Relaxed structures from a DFT study of NH adsorbed on Al/Rh-terminated RhAl(110)

They can include metastable forms and reference structures, such as a clean host or a free molecule. Learned potentials proposed many of the starting structures, and made any amorphous part.

A slab (Al32HNRh32), relaxed in rev-vdW-DF2 with the first 32 atoms held:
66
Lattice="10.3569 0 0 -3.4523 9.7646 0 0 0 22.5" pbc="T T F"
Rh 0.863 1.221 6
Al 3.452 1.221 6
Rh 6.042 1.221 6
Al 8.631 1.221 6
Al 0 3.662 6
Rh 2.589 3.662 6
Al 5.178 3.662 6
Rh 7.768 3.662 6
Rh -0.863 6.103 6
Al 1.726 6.103 6
Rh 4.315 6.103 6
Al 6.905 6.103 6
Al -1.726 8.544 6
Rh 0.863 8.544 6
Al 3.452 8.544 6
Rh 6.042 8.544 6
Al 0 0 8.114
Rh 2.589 0 8.114
Al 5.178 0 8.114
Rh 7.768 0 8.114
Rh -0.863 2.441 8.114
Al 1.726 2.441 8.114
Rh 4.315 2.441 8.114
Al 6.905 2.441 8.114
Al -1.726 4.882 8.114
Rh 0.863 4.882 8.114
Al 3.452 4.882 8.114
Rh 6.042 4.882 8.114
Rh -2.589 7.324 8.114
Al 0 7.324 8.114
Rh 2.589 7.324 8.114
Al 5.179 7.324 8.114
Rh 0.863 1.221 10.189
Al 3.448 1.216 10.241
Rh 6.041 1.22 10.185
Al 8.635 1.224 10.243
Al -0.002 3.656 10.243
Rh 2.592 3.666 10.196
Al 5.176 3.668 10.246
Rh 7.764 3.664 10.197
Rh -0.863 6.103 10.185
Al 1.731 6.104 10.246
Rh 4.314 6.104 10.189
Al 6.898 6.104 10.246
Al -1.724 8.55 10.241
Rh 0.871 8.539 10.198
Al 3.452 8.539 10.246
Rh 6.038 8.54 10.196
Rh 7.772 0.011 12.238
Rh 4.316 2.43 12.241
Rh 0.854 4.875 12.238
Rh -2.579 7.327 12.241
Rh 2.586 0.002 12.254
Rh -0.857 2.437 12.257
Rh 6.116 4.83 12.251
Rh 2.53 7.366 12.255
Al 0.01 0.009 12.448
Al 5.164 0.004 12.437
Al 1.721 2.428 12.448
Al 6.921 2.424 12.444
Al 3.437 4.835 12.435
Al -1.705 4.872 12.444
Al -0.008 7.336 12.437
Al 5.218 7.354 12.435
N 4.149 6.221 13.499
H 4.086 6.265 14.521

A slab (Al32HNRh32), relaxed in rev-vdW-DF2 with the first 32 atoms held:
66
Lattice="10.3569 0 0 -3.4523 9.7646 0 0 0 22.5" pbc="T T F"
Rh 0.863 1.221 6
Al 3.452 1.221 6
Rh 6.042 1.221 6
Al 8.631 1.221 6
Al 0 3.662 6
Rh 2.589 3.662 6
Al 5.178 3.662 6
Rh 7.768 3.662 6
Rh -0.863 6.103 6
Al 1.726 6.103 6
Rh 4.315 6.103 6
Al 6.905 6.103 6
Al -1.726 8.544 6
Rh 0.863 8.544 6
Al 3.452 8.544 6
Rh 6.042 8.544 6
Al 0 0 8.114
Rh 2.589 0 8.114
Al 5.178 0 8.114
Rh 7.768 0 8.114
Rh -0.863 2.441 8.114
Al 1.726 2.441 8.114
Rh 4.315 2.441 8.114
Al 6.905 2.441 8.114
Al -1.726 4.882 8.114
Rh 0.863 4.882 8.114
Al 3.452 4.882 8.114
Rh 6.042 4.882 8.114
Rh -2.589 7.324 8.114
Al 0 7.324 8.114
Rh 2.589 7.324 8.114
Al 5.179 7.324 8.114
Rh 0.872 1.206 10.182
Rh 6.026 1.23 10.181
Al 8.635 1.212 10.224
Rh 7.768 3.644 10.186
Al 0.015 3.651 10.242
Rh 2.607 3.658 10.182
Rh -0.847 6.109 10.186
Al 1.736 6.101 10.224
Rh 4.336 6.116 10.224
Al 6.918 6.094 10.239
Rh 6.036 8.521 10.223
Rh 0.85 8.556 10.181
Al 3.439 8.553 10.245
Al 3.451 1.221 10.251
Al 5.191 3.676 10.259
Al -1.736 8.528 10.259
Rh 7.751 0.059 12.233
Rh -0.832 2.397 12.242
Rh 0.915 4.867 12.242
Rh 2.529 7.319 12.232
Rh 4.335 2.462 12.259
Rh 6.202 4.881 12.313
Rh -2.535 7.173 12.312
Rh -0.876 9.74 12.259
Al 5.176 0.002 12.406
Al 1.742 2.43 12.41
Al -1.601 4.795 12.405
Al 3.501 4.902 12.42
Al 6.902 9.712 12.42
Al 6.923 2.463 12.467
Al -0.015 7.299 12.468
Al 4.974 7.468 12.573
N 6.219 6.589 13.575
H 6.395 6.465 14.572
